Relaxed point defects in TiNb2 (C2/m)

Each is one defect in a periodic cell, named by the atoms that it adds and removes. Nearby atoms may have rearranged, and its site needn't be the most stable one. Unless it was free, the lattice is the bulk crystal's, which may come from another functional.

Ag in place of one Ti atom (AgNb36Ti17), relaxed in r2SCAN:
54
Lattice="-6.98 -5.0233 4.792 6.98 -5.0233 -4.792 12.9476 0 4.737" pbc="T T T"
Ag 8.119 -5.023 -3.765
Nb 14.419 -5.023 -1.372
Nb 7.815 -6.649 -1.328
Nb 7.815 -3.398 -1.328
Nb 3.323 -6.713 -1.205
Nb 10.012 -5.023 -1.221
Nb 3.323 -3.334 -1.205
Ti 5.537 -5.023 -1.024
Ti 7.711 -8.375 0.996
Ti 1.028 -6.709 1.04
Ti 14.316 -6.674 0.995
Ti 7.703 -5.023 1.018
Ti 14.316 -3.373 0.995
Ti 1.028 -3.337 1.04
Ti 7.711 -1.672 0.996
Nb 16.595 -5.023 1.146
Nb 3.383 -8.314 1.194
Nb 9.936 -6.7 1.167
Nb 3.292 -5.023 1.183
Nb 9.936 -3.346 1.167
Nb 3.383 -1.732 1.194
Nb -1.182 -8.392 1.303
Nb 5.534 -6.692 1.298
Nb -1.159 -5.023 1.308
Nb 12.129 -5.023 1.29
Nb 5.534 -3.354 1.298
Nb -1.182 -1.655 1.303
Nb 14.108 -8.333 3.411
Nb 0.803 -5.023 3.439
Nb 14.108 -1.714 3.411
Nb 2.999 -6.7 3.548
Nb 7.464 -6.695 3.464
Nb 14.056 -5.023 3.455
Nb 7.464 -3.351 3.464
Nb 2.999 -3.346 3.548
Nb 9.64 -8.369 3.553
Nb -3.613 -5.023 3.591
Nb 9.639 -5.023 3.568
Nb 9.64 -1.678 3.553
Ti 5.251 -8.365 3.713
Ti -1.379 -6.724 3.714
Ti 11.89 -6.745 3.726
Ti 5.266 -5.023 3.735
Ti -1.379 -3.323 3.714
Ti 11.89 -3.302 3.726
Ti 5.251 -1.682 3.713
Ti 7.337 -5.023 5.829
Nb 2.955 -5.023 5.935
Nb 9.565 -6.692 5.978
Nb 9.565 -3.355 5.978
Nb 5.138 -6.693 6.067
Nb -1.474 -5.023 6.067
Nb 5.138 -3.353 6.067
Ti 4.892 -5.023 8.453

Ag in place of one Nb atom (AgNb35Ti18), relaxed in r2SCAN:
54
Lattice="-6.98 -5.0233 4.792 6.98 -5.0233 -4.792 12.9476 0 4.737" pbc="T T T"
Ti 8.027 -5.023 -3.73
Nb 7.789 -6.709 -1.297
Nb 9.984 -5.023 -1.33
Nb 14.591 -5.023 -1.291
Nb 7.789 -3.337 -1.297
Nb 3.328 -6.706 -1.118
Nb 3.328 -3.341 -1.118
Ti 5.586 -5.023 -0.964
Ti 14.356 -6.643 1.024
Ti 7.675 -5.023 1.033
Ti 14.356 -3.403 1.024
Ti 7.768 -8.389 1.07
Nb 9.967 -6.694 1.089
Ti 0.952 -6.626 1.113
Ti 0.952 -3.42 1.113
Nb 9.967 -3.352 1.089
Ti 7.768 -1.658 1.07
Nb 3.203 -8.32 1.166
Nb -1.317 -5.023 1.227
Nb 12.108 -5.023 1.161
Nb 3.203 -1.726 1.166
Nb -1.169 -8.369 1.339
Nb 5.527 -6.747 1.3
Nb 3.276 -5.023 1.265
Nb 16.611 -5.023 1.26
Nb 5.527 -3.3 1.3
Nb -1.169 -1.678 1.339
Nb 7.464 -6.724 3.44
Nb 9.642 -5.023 3.445
Nb 7.464 -3.323 3.44
Nb 14.1 -8.355 3.466
Nb 0.895 -5.023 3.527
Nb 14.079 -5.023 3.49
Nb 14.1 -1.691 3.466
Ti 5.3 -8.403 3.624
Nb 9.684 -8.385 3.574
Nb 3.014 -6.695 3.583
Nb -3.683 -5.023 3.562
Nb 3.014 -3.352 3.583
Nb 9.684 -1.661 3.574
Ti 5.3 -1.643 3.624
Ti 11.876 -6.7 3.651
Ti -1.401 -6.641 3.651
Ti 5.274 -5.023 3.688
Ti -1.401 -3.406 3.651
Ti 11.876 -3.347 3.651
Ti 7.323 -5.023 5.763
Nb 9.561 -6.698 5.935
Nb 9.561 -3.348 5.935
Nb 5.201 -6.718 6.033
Ag -1.493 -5.023 5.988
Nb 3.015 -5.023 6.001
Nb 5.201 -3.328 6.033
Ti 4.953 -5.023 8.517
